Relaxed structures: Im-3m K(110) on Cmcm TaB(010)

5 cells of K(110) on 10 of TaB(010), with [1-1-3] along [101]; the film is strained by +3.6% and +0.1% in the plane and −1.1% along its normal. The learned potential PET-MAD placed the film on the substrate, for up to three pairs of terminations. DFT then relaxed up to 6 Å on each side of the interface, with the rest of the substrate held and the rest of the film rigid, and the same atoms of each slab alone.

The interface (B60K20Ta60), relaxed in r2SCAN+rVV10:
140
Lattice="6.3006 6.5457 0 -6.3006 9.8186 0 0 0 38.4" pbc="T T F"
B 0.791 3.272 6.629
B -2.36 6.545 6.629
B 0.791 6.545 6.629
B 3.941 6.545 6.629
B -5.51 9.818 6.629
B -2.36 9.818 6.629
B 0.791 9.818 6.629
B 3.941 9.818 6.629
B -2.36 13.091 6.629
B 0.791 13.091 6.629
Ta -0.784 1.636 7.005
Ta -0.784 4.908 7.005
Ta 2.366 4.908 7.005
Ta -3.935 8.181 7.005
Ta -0.784 8.181 7.005
Ta 2.366 8.181 7.005
Ta -3.935 11.454 7.005
Ta -0.784 11.454 7.005
Ta 2.366 11.454 7.005
Ta -0.784 14.727 7.005
Ta 0.788 3.272 8.909
Ta -2.362 6.545 8.909
Ta 0.788 6.545 8.909
Ta 3.939 6.545 8.909
Ta -5.512 9.817 8.909
Ta -2.362 9.817 8.909
Ta 0.788 9.817 8.909
Ta 3.939 9.817 8.909
Ta -2.362 13.09 8.909
Ta 0.788 13.09 8.909
B -0.788 1.636 9.587
B -0.788 4.908 9.587
B 2.363 4.908 9.587
B -3.938 8.181 9.587
B -0.788 8.181 9.587
B 2.363 8.181 9.587
B -3.938 11.454 9.587
B -0.788 11.454 9.587
B 2.363 11.454 9.587
B -0.788 14.727 9.587
B 0.787 1.636 10.669
B -2.363 4.909 10.669
B 0.787 4.909 10.669
B 3.938 4.909 10.669
B -2.363 8.182 10.669
B 0.787 8.182 10.669
B 3.938 8.182 10.669
B -2.363 11.455 10.669
B 0.787 11.455 10.669
B 0.787 14.727 10.669
Ta -0.788 3.273 11.388
Ta 2.363 3.273 11.388
Ta -3.938 6.546 11.388
Ta -0.788 6.546 11.388
Ta 2.363 6.546 11.388
Ta 5.513 6.546 11.388
Ta -3.938 9.819 11.388
Ta -0.788 9.819 11.388
Ta 2.363 9.819 11.388
Ta -0.788 13.091 11.388
Ta 0.787 1.637 13.191
Ta -2.363 4.909 13.191
Ta 0.787 4.909 13.189
Ta 3.938 4.909 13.191
Ta -2.363 8.182 13.19
Ta 0.787 8.182 13.191
Ta 3.938 8.182 13.189
Ta -2.363 11.455 13.19
Ta 0.787 11.455 13.19
Ta 0.788 14.728 13.19
B -0.787 3.273 13.91
B 2.362 3.272 13.911
B -3.938 6.545 13.91
B -0.787 6.547 13.911
B 2.362 6.546 13.91
B 5.513 6.545 13.911
B -3.937 9.82 13.911
B -0.789 9.817 13.911
B 2.363 9.819 13.911
B -0.787 13.093 13.91
B 0.789 3.273 15.03
B -2.362 6.546 15.027
B 0.787 6.546 15.029
B 3.938 6.546 15.027
B -5.513 9.819 15.026
B -2.363 9.819 15.03
B 0.788 9.819 15.027
B 3.937 9.819 15.027
B -2.363 13.091 15.027
B 0.788 13.092 15.028
Ta -0.788 1.638 15.691
Ta -0.787 4.91 15.691
Ta 2.362 4.91 15.691
Ta -3.938 8.183 15.689
Ta -0.788 8.183 15.695
Ta 2.363 8.181 15.691
Ta -3.938 11.455 15.696
Ta -0.788 11.455 15.689
Ta 2.363 11.456 15.694
Ta -0.787 14.728 15.694
Ta 0.784 3.275 17.582
Ta -2.368 6.549 17.558
Ta 0.791 6.545 17.58
Ta 3.938 6.54 17.569
Ta -5.515 9.826 17.552
Ta -2.362 9.819 17.592
Ta 0.789 9.812 17.555
Ta 3.938 9.825 17.567
Ta -2.358 13.088 17.558
Ta 0.788 13.092 17.577
B -0.791 1.639 18.044
B -0.793 4.914 18.041
B 2.367 4.907 18.038
B -3.94 8.185 18.033
B 2.366 8.18 18.044
B -0.786 11.453 18.032
B -0.785 8.18 18.058
B -3.941 11.458 18.061
B 2.36 11.456 18.059
B -0.785 14.728 18.06
K 2.814 3.578 20.826
K -1.198 6.341 20.826
K 3.932 8.228 20.818
K -5.041 8.944 20.81
K 0.336 10.821 20.816
K 0.104 2.8 24.52
K 1.376 7.349 24.535
K -2.41 9.976 24.503
K 2.619 11.948 24.567
K -1.145 14.563 24.57
K 2.651 3.699 28.252
K -1.129 6.318 28.252
K 3.911 8.281 28.252
K -4.909 8.936 28.252
K 0.131 10.9 28.252
K 0.132 2.716 31.954
K 1.392 7.298 31.954
K -2.388 9.916 31.954
K 2.653 11.88 31.954
K -1.128 14.498 31.954

The strained slab of Im-3m K(110) alone (K20), relaxed in r2SCAN+rVV10:
20
Lattice="6.3006 6.5457 0 -6.3006 9.8186 0 0 0 25.6" pbc="T T F"
K 2.773 3.478 7.26
K -1.032 6.105 7.265
K 4.021 8.059 7.267
K -4.801 8.721 7.26
K 0.249 10.682 7.266
K 0.119 2.749 10.96
K 1.374 7.332 10.967
K -2.405 9.949 10.966
K 2.634 11.912 10.969
K -1.143 14.534 10.966
K 2.645 3.676 14.637
K -1.135 6.294 14.637
K 3.905 8.258 14.637
K -4.916 8.912 14.637
K 0.125 10.876 14.637
K 0.126 2.693 18.34
K 1.386 7.275 18.34
K -2.394 9.893 18.34
K 2.646 11.857 18.34
K -1.134 14.475 18.34

The interface (B60K20Ta60), relaxed in r2SCAN+rVV10:
140
Lattice="6.3006 6.5457 0 -6.3006 9.8186 0 0 0 38.4" pbc="T T F"
Ta 0.785 3.272 6.512
Ta -2.365 6.545 6.512
Ta 0.785 6.545 6.512
Ta 3.935 6.545 6.512
Ta -5.516 9.818 6.512
Ta -2.365 9.818 6.512
Ta 0.785 9.818 6.512
Ta 3.935 9.818 6.512
Ta -2.365 13.091 6.512
Ta 0.785 13.091 6.512
B -0.789 1.633 7.269
B -0.789 4.906 7.269
B 2.361 4.906 7.269
B -3.939 8.179 7.269
B -0.789 8.179 7.269
B 2.361 8.179 7.269
B -3.939 11.452 7.269
B -0.789 11.451 7.269
B 2.361 11.451 7.269
B -0.789 14.724 7.269
B 0.786 1.635 8.247
B -2.364 4.908 8.247
B 0.786 4.908 8.247
B 3.937 4.908 8.247
B -2.364 8.181 8.247
B 0.786 8.181 8.247
B 3.937 8.181 8.247
B -2.364 11.453 8.247
B 0.786 11.453 8.247
B 0.786 14.726 8.247
Ta -0.787 3.271 9.006
Ta 2.364 3.271 9.006
Ta -3.937 6.544 9.006
Ta -0.787 6.544 9.006
Ta 2.364 6.544 9.006
Ta 5.514 6.544 9.006
Ta -3.937 9.817 9.006
Ta -0.787 9.817 9.006
Ta 2.363 9.816 9.006
Ta -0.787 13.089 9.006
Ta 0.788 1.637 10.812
Ta -2.362 4.91 10.812
Ta 0.788 4.91 10.812
Ta 3.938 4.91 10.812
Ta -2.362 8.183 10.812
Ta 0.788 8.183 10.812
Ta 3.938 8.183 10.812
Ta -2.362 11.456 10.812
Ta 0.788 11.456 10.812
Ta 0.788 14.729 10.812
B -0.788 3.273 11.54
B 2.363 3.273 11.54
B -3.938 6.546 11.54
B -0.788 6.546 11.54
B 2.363 6.546 11.54
B 5.513 6.546 11.54
B -3.938 9.819 11.54
B -0.788 9.819 11.54
B 2.363 9.819 11.54
B -0.788 13.091 11.54
B 0.788 3.273 12.585
B -2.363 6.546 12.585
B 0.788 6.546 12.585
B 3.938 6.546 12.585
B -5.513 9.819 12.585
B -2.363 9.819 12.585
B 0.788 9.819 12.585
B 3.938 9.819 12.585
B -2.363 13.091 12.585
B 0.788 13.091 12.585
Ta -0.788 1.637 13.314
Ta -0.789 4.909 13.312
Ta 2.363 4.909 13.312
Ta -3.939 8.182 13.313
Ta -0.788 8.182 13.312
Ta 2.365 8.182 13.312
Ta -3.939 11.456 13.311
Ta -0.786 11.454 13.311
Ta 2.364 11.455 13.314
Ta -0.786 14.729 13.312
Ta 0.788 6.546 15.145
Ta -2.364 9.818 15.145
Ta -2.361 13.093 15.144
Ta 0.784 3.273 15.152
Ta -2.366 6.542 15.16
Ta 3.941 6.55 15.159
Ta -5.515 9.814 15.16
Ta 0.791 9.819 15.151
Ta 3.938 9.819 15.163
Ta 0.79 13.097 15.161
B -0.789 1.639 15.939
B -0.789 4.911 15.941
B 2.363 4.911 15.906
B -3.94 8.189 15.947
B -0.788 8.181 15.906
B 2.365 8.181 15.938
B -3.939 11.452 15.911
B -0.786 11.458 15.911
B 2.364 11.453 15.94
B -0.786 14.722 15.947
B 0.79 1.639 16.899
B -2.359 4.913 16.925
B 0.784 4.909 16.894
B 3.941 4.908 16.895
B -2.365 8.184 16.897
B 0.792 8.183 16.891
B 3.934 8.18 16.922
B -2.363 11.455 16.879
B 0.785 11.453 16.898
B 0.787 14.729 16.931
Ta 2.373 3.278 17.627
Ta -0.793 9.814 17.627
Ta -0.794 3.269 17.695
Ta -3.946 6.542 17.676
Ta 2.349 6.522 17.661
Ta -0.773 6.573 17.663
Ta 5.52 6.552 17.677
Ta -3.932 9.846 17.689
Ta 2.365 9.821 17.696
Ta -0.797 13.064 17.69
K -1.995 5.395 20.909
K 3.53 7.707 20.91
K 0.772 14.738 20.86
K 1.972 2.961 21.064
K -0.438 10.151 21.065
K 0.671 6.714 24.603
K -3.143 9.326 24.709
K -1.814 13.934 24.713
K -0.595 2.151 24.77
K 1.929 11.294 24.772
K 1.933 3.093 28.437
K -1.847 5.711 28.437
K 3.193 7.675 28.437
K -0.587 10.293 28.437
K 0.673 14.875 28.437
K -0.586 2.109 32.139
K 0.674 6.691 32.139
K -3.106 9.31 32.139
K 1.935 11.273 32.139
K -1.846 13.892 32.139
